Relaxed structures from a DFT study of Cl in place of one Pt atom 4.0 Å below the Si-terminated PtSi(011) surface; axes b < a < c

They can include metastable forms, forms that only their symmetry keeps from distorting, and reference structures, such as a clean host or a free molecule. Many lattices were held, and may come from another functional. Learned potentials proposed many of the starting structures, and made any amorphous part.

A slab (1 Cl, 31 Pt and 32 Si atoms), relaxed in rev-vdW-DF2 with the first 20 atoms held:
64
Lattice="8.9815 0 0 -1.863 8.7861 0 0 0 24.9" pbc="T T F"
Si 0.197 2.176 5.5
Si 5.962 3.749 5.5
Si 3.756 6.569 5.5
Si 0.54 8.143 5.5
Pt 2.426 1.629 6.359
Pt 6.959 1.682 6.359
Pt 5.985 6.022 6.359
Pt 1.537 6.075 6.359
Pt -0.69 4.241 6.709
Pt 3.758 4.189 6.709
Pt -1.664 8.582 6.709
Pt 2.869 8.634 6.709
Si 4.755 2.121 7.567
Si 1.539 3.695 7.567
Si -0.667 6.514 7.567
Si 5.098 8.088 7.567
Si 1.659 0.991 8.597
Si 7.425 2.565 8.597
Si 5.218 5.384 8.597
Si 2.002 6.958 8.597
Pt 3.858 0.469 9.502
Pt 8.394 0.517 9.507
Pt 2.984 4.912 9.513
Pt 7.417 4.87 9.518
Pt 5.213 3.034 9.81
Pt 0.719 3.068 9.78
Pt -0.222 7.428 9.783
Pt 4.286 7.485 9.818
Si 2.976 2.563 10.606
Si 0.741 5.335 10.612
Si 6.175 0.957 10.702
Si 6.54 6.981 10.651
Si -0.152 1.393 11.745
Si 6.6 4.244 11.731
Si 3.418 5.847 11.734
Si 1.202 8.646 11.733
Pt -0.181 3.71 12.58
Pt 4.417 3.755 12.614
Pt -1.004 8.131 12.626
Pt 3.399 8.157 12.653
Pt 2.122 1.937 12.755
Pt 1.196 6.262 12.765
Pt 5.685 6.368 12.804
Pt 6.696 1.837 12.967
Si 4.366 1.476 13.673
Si 2.093 4.175 13.677
Si -1.066 5.797 13.678
Si 5.819 8.59 13.943
Si 4.671 4.74 14.889
Si 2.421 7.593 14.903
Si 7.847 3.06 14.956
Si 0.893 0.397 15.143
Pt 0.189 6.995 15.442
Pt 1.145 2.74 15.54
Pt 4.7 7.149 15.55
Pt 5.601 2.581 15.625
Pt 3.295 0.913 15.705
Pt 2.45 5.249 15.759
Pt 6.89 5.272 15.773
Si 5.661 0.391 16.572
Si 0.165 4.789 16.644
Si 6.817 7.634 16.625
Si 3.4 3.179 16.765
Cl 5.363 0.13 18.613

A slab (1 Cl, 31 Pt and 32 Si atoms), relaxed in rev-vdW-DF2 with the first 20 atoms held:
64
Lattice="8.9815 0 0 -1.863 8.7861 0 0 0 24.9" pbc="T T F"
Si 0.197 2.176 5.5
Si 5.962 3.749 5.5
Si 3.756 6.569 5.5
Si 0.54 8.143 5.5
Pt 2.426 1.629 6.359
Pt 6.959 1.682 6.359
Pt 5.985 6.022 6.359
Pt 1.537 6.075 6.359
Pt -0.69 4.241 6.709
Pt 3.758 4.189 6.709
Pt -1.664 8.582 6.709
Pt 2.869 8.634 6.709
Si 4.755 2.121 7.567
Si 1.539 3.695 7.567
Si -0.667 6.514 7.567
Si 5.098 8.088 7.567
Si 1.659 0.991 8.597
Si 7.425 2.565 8.597
Si 5.218 5.384 8.597
Si 2.002 6.958 8.597
Pt 3.852 0.464 9.505
Pt 8.397 0.522 9.531
Pt 2.984 4.905 9.527
Pt 7.42 4.875 9.496
Pt 5.218 3.032 9.813
Pt 0.723 3.078 9.773
Pt -0.239 7.431 9.822
Pt 4.28 7.477 9.783
Si 2.977 2.557 10.601
Si 0.746 5.343 10.631
Si 6.52 6.97 10.647
Si 6.181 0.955 10.702
Si -0.141 1.408 11.75
Si 6.614 4.237 11.722
Si 3.43 5.824 11.738
Si 1.177 8.628 11.727
Pt -0.145 3.716 12.551
Pt 4.418 3.735 12.613
Pt 3.401 8.121 12.581
Pt -1.017 8.171 12.736
Pt 2.16 1.932 12.759
Pt 1.209 6.277 12.81
Pt 5.698 6.327 12.816
Pt 6.685 1.85 12.969
Si 4.392 1.449 13.695
Si 2.114 4.172 13.696
Si -1.027 5.798 13.699
Si 5.71 8.567 13.868
Si 7.94 3.071 14.917
Si 4.743 4.749 14.884
Si 2.498 7.578 14.898
Si 1.041 0.372 15.069
Pt 1.224 2.705 15.546
Pt 5.691 2.595 15.607
Pt 0.275 6.937 15.553
Pt 4.791 7.163 15.603
Pt 3.385 0.9 15.757
Pt 2.535 5.229 15.777
Pt 6.97 5.223 15.794
Si 6.978 7.592 16.504
Si 5.728 0.403 16.562
Si 0.25 4.711 16.702
Si 3.47 3.173 16.786
Cl 7.138 8.226 18.47

A slab (1 Cl, 31 Pt and 32 Si atoms), relaxed in rev-vdW-DF2 with the first 20 atoms held:
64
Lattice="8.9815 0 0 -1.863 8.7861 0 0 0 24.9" pbc="T T F"
Si 0.197 2.176 5.5
Si 5.962 3.749 5.5
Si 3.756 6.569 5.5
Si 0.54 8.143 5.5
Pt 2.426 1.629 6.359
Pt 6.959 1.682 6.359
Pt 5.985 6.022 6.359
Pt 1.537 6.075 6.359
Pt -0.69 4.241 6.709
Pt 3.758 4.189 6.709
Pt -1.664 8.582 6.709
Pt 2.869 8.634 6.709
Si 4.755 2.121 7.567
Si 1.539 3.695 7.567
Si -0.667 6.514 7.567
Si 5.098 8.088 7.567
Si 1.659 0.991 8.597
Si 7.425 2.565 8.597
Si 5.218 5.384 8.597
Si 2.002 6.958 8.597
Pt 3.863 0.508 9.548
Pt 2.975 4.922 9.504
Pt 7.458 4.856 9.452
Pt 8.424 0.57 9.653
Pt 0.743 3.115 9.796
Pt 5.194 3.059 9.82
Pt -0.157 7.475 9.804
Pt 4.247 7.49 9.822
Si 6.548 6.991 10.255
Si 2.964 2.596 10.647
Si 0.744 5.361 10.685
Si 6.15 0.953 10.754
Si 6.576 4.059 11.668
Si 3.403 5.92 11.763
Si 1.209 8.705 11.794
Si -0.12 1.487 11.861
Cl 6.363 6.218 12.285
Pt -0.182 3.741 12.65
Pt 4.332 3.874 12.682
Pt 3.451 8.193 12.745
Pt 2.205 2.06 12.835
Pt 1.194 6.379 12.803
Pt 6.616 1.94 12.968
Pt -0.934 8.426 13.043
Si 4.375 1.546 13.821
Si 2.049 4.288 13.786
Si 5.697 8.56 13.861
Si -0.694 6.331 14.227
Si 4.74 4.84 14.885
Si 7.965 3.282 14.972
Si 2.5 7.63 15.049
Si 1.191 0.417 15.296
Pt 5.684 2.723 15.705
Pt 1.247 2.789 15.726
Pt 4.807 7.151 15.666
Pt 6.959 5.346 15.842
Pt 3.456 0.984 15.944
Pt 7.879 0.974 15.945
Pt 2.479 5.332 15.898
Pt 0.336 7.125 16.212
Si 3.52 3.312 16.794
Si 5.675 0.445 16.862
Si 0.25 4.74 16.982
Si 6.908 7.617 16.977

A slab (1 Cl, 31 Pt and 32 Si atoms), relaxed in rev-vdW-DF2 with the first 20 atoms held:
64
Lattice="8.9815 0 0 -1.863 8.7861 0 0 0 24.9" pbc="T T F"
Si 0.197 2.176 5.5
Si 5.962 3.749 5.5
Si 3.756 6.569 5.5
Si 0.54 8.143 5.5
Pt 2.426 1.629 6.359
Pt 6.959 1.682 6.359
Pt 5.985 6.022 6.359
Pt 1.537 6.075 6.359
Pt -0.69 4.241 6.709
Pt 3.758 4.189 6.709
Pt -1.664 8.582 6.709
Pt 2.869 8.634 6.709
Si 4.755 2.121 7.567
Si 1.539 3.695 7.567
Si -0.667 6.514 7.567
Si 5.098 8.088 7.567
Si 1.659 0.991 8.597
Si 7.425 2.565 8.597
Si 5.218 5.384 8.597
Si 2.002 6.958 8.597
Pt 7.453 4.833 9.412
Pt 2.937 4.927 9.446
Pt 3.867 0.437 9.545
Pt 8.372 0.538 9.486
Pt 5.186 3.046 9.738
Pt 0.73 3.089 9.845
Pt -0.29 7.437 9.781
Pt 4.355 7.417 9.938
Si 6.167 0.956 10.617
Si 0.732 5.378 10.592
Si 2.957 2.54 10.659
Si 6.545 6.846 10.881
Si -0.188 1.569 11.718
Si 6.481 4.451 11.666
Si 3.41 5.912 11.726
Si 1.167 8.652 11.76
Pt 4.206 3.735 12.395
Pt -1.185 8.167 12.566
Pt 6.565 2.049 12.715
Pt -0.261 3.89 12.735
Pt 1.165 6.33 12.727
Pt 3.428 8.156 12.736
Pt 2.073 1.867 12.888
Si 5.627 8.667 13.595
Si 2.155 4.23 13.721
Si 4.423 1.615 13.786
Cl 5.734 5.68 13.862
Si -1.008 6.008 13.894
Si 1.251 0.347 14.853
Si 8.005 3.204 15.006
Si 2.77 7.549 15.012
Pt 5.806 2.588 15.644
Pt 0.353 7.038 15.627
Pt 8.004 0.763 15.749
Pt 1.31 2.685 15.652
Pt 2.595 5.284 15.801
Pt 3.511 0.83 15.853
Pt 7.181 5.259 16.255
Pt 4.874 7.061 16.306
Si 4.826 4.632 16.567
Si 5.747 0.422 16.823
Si 0.467 4.725 16.831
Si 7.259 7.688 16.937
Si 3.311 2.908 17.089
